Relaxed surfaces of Na5H13C4P2O16 (C2/c)

Miller indices refer to the conventional cell with roughly a = 7.0 Å, b = 17.8 Å, c = 13.2 Å, beta = 96.9°. A slab's termination, or an adsorbate's site, needn't be the most stable one. Unless it was free, the lattice is the bulk crystal's, which may come from another functional.

A (010) slab (16 C, 52 H, 20 Na, 64 O and 8 P atoms), relaxed in r2SCAN:
160
Lattice="6.9269 0 0 1.6627 12.957 0 0 0 32.2869" pbc="T T F"
H 3.025 1.185 7.462
O 2.286 3.063 7.531
O 5.472 3.416 7.531
H 4.733 5.294 7.462
O 3.516 0.397 7.769
O 4.242 6.082 7.769
H 4.372 0.786 8.042
H 3.387 5.693 8.042
H 0.844 6.533 8.357
H 8.577 12.903 8.357
Na 1.247 9.718 8.636
C 5.589 2.955 8.665
C 2.169 3.523 8.665
O 7.477 7.369 8.754
O 1.943 12.067 8.754
Na 5.134 7.872 8.939
Na 4.287 11.563 8.939
O 5.695 1.728 9.016
O 2.063 4.75 9.016
H 1.258 1.844 9.62
H 3.035 1.816 9.623
H 6.501 4.635 9.62
H 4.723 4.662 9.623
H 1.059 7.394 9.604
H 8.362 12.042 9.604
C 2.158 2.447 9.758
C 5.601 4.031 9.758
O 3.149 9.356 9.816
O 6.272 10.08 9.816
P 3.079 8.442 11.024
P 6.342 10.993 11.024
O 2.175 2.986 11.101
O 5.584 3.493 11.101
O 1.82 7.586 11.099
O 7.601 11.85 11.099
Na 5.863 1.217 11.235
Na 1.895 5.262 11.235
O 4.345 7.583 11.151
O 5.076 11.852 11.151
H 3.505 0.215 11.767
H 4.253 6.264 11.767
Na 6.553 7.744 11.901
Na 2.868 11.692 11.901
O 1.079 0.994 12.21
O 3.6 1.162 12.185
O 4.158 5.317 12.185
O 6.679 5.485 12.21
P 2.233 1.961 12.323
P 5.525 4.518 12.323
O 3.031 9.461 12.285
O 6.389 9.975 12.285
O 2.311 2.806 13.553
O 5.447 3.672 13.553
C 2.933 9.008 13.634
C 6.488 10.427 13.634
H 0.249 0.788 13.8
H 7.509 5.691 13.8
H 1.984 8.491 13.8
H 7.437 10.945 13.8
H 3.744 8.311 13.86
H 5.677 11.125 13.86
O 6.192 8.095 14.146
O 3.229 11.341 14.146
O 6.611 0.963 14.577
Na 4.514 1.869 14.552
Na 3.245 4.61 14.552
O 1.147 5.516 14.577
C 6.383 9.248 14.608
C 3.038 10.188 14.608
Na 0.416 3.239 14.917
H 5.335 6.709 15.007
H 4.086 12.726 15.007
H 6.902 0.362 15.294
H 0.857 6.117 15.294
O 2.997 0.415 15.473
O 4.762 6.064 15.473
H 2.437 1.169 15.739
H 5.322 5.309 15.739
O 6.489 9.53 15.831
O 2.932 9.905 15.831
O 2.194 3.052 16.456
O 5.564 3.427 16.456
H 6.732 7.648 16.548
H 2.689 11.788 16.548
O 7.291 6.893 16.814
O 2.13 12.542 16.814
H 4.269 6.84 16.993
H 5.152 12.595 16.993
H 1.04 0.231 17.28
H 6.718 6.248 17.28
Na 4.71 9.718 17.37
C 2.088 2.769 17.679
C 5.67 3.709 17.679
O 3.979 7.441 17.709
Na 1.881 8.347 17.735
Na 7.54 11.088 17.735
O 5.442 11.994 17.709
O 1.897 1.616 18.141
O 5.861 4.862 18.141
H 6.376 1.832 18.427
H 1.382 4.646 18.427
H 4.616 2.012 18.487
H 3.142 4.466 18.487
H 4.544 7.266 18.487
H 4.877 12.169 18.487
C 5.565 2.53 18.653
C 2.193 3.949 18.653
O 6.606 9.285 18.733
O 2.815 10.151 18.733
O 5.664 2.982 20.002
O 2.095 3.496 20.002
P 6.528 8.439 19.963
P 2.893 10.996 19.963
O 5.374 7.472 20.077
O 7.895 7.64 20.101
O 1.526 11.795 20.101
O 4.047 11.963 20.077
Na 2.258 1.265 20.386
Na 5.5 5.213 20.386
H 0.873 6.693 20.52
H 8.548 12.742 20.52
O 6.977 1.105 21.136
O 0.781 5.373 21.136
Na 3.231 7.695 21.052
Na 6.19 11.74 21.052
O 4.452 1.107 21.187
O 3.307 5.371 21.187
O 6.469 9.464 21.186
O 2.952 9.971 21.186
P 5.711 1.964 21.263
P 2.047 4.515 21.263
O 5.781 2.877 22.471
O 1.977 3.601 22.471
C 6.452 8.926 22.529
C 2.969 10.51 22.529
H 3.692 0.915 22.682
H 4.067 5.563 22.682
H 5.552 8.322 22.667
H 7.33 8.295 22.663
H 2.091 11.141 22.663
H 3.869 11.113 22.667
Na 0.839 1.394 23.348
Na 6.919 5.085 23.348
O 3.063 8.207 23.27
O 6.358 11.229 23.27
O 3.183 0.89 23.533
O 4.576 5.588 23.533
C 2.957 9.434 23.621
C 6.464 10.002 23.621
Na 3.879 3.239 23.651
H 3.476 0.054 23.93
H 4.282 6.424 23.93
H 1.74 7.264 24.245
H 7.681 12.171 24.245
O 0.884 6.875 24.518
O 8.537 12.56 24.518
H 7.32 7.663 24.825
O 6.581 9.541 24.756
O 2.84 9.894 24.756
H 2.101 11.772 24.825
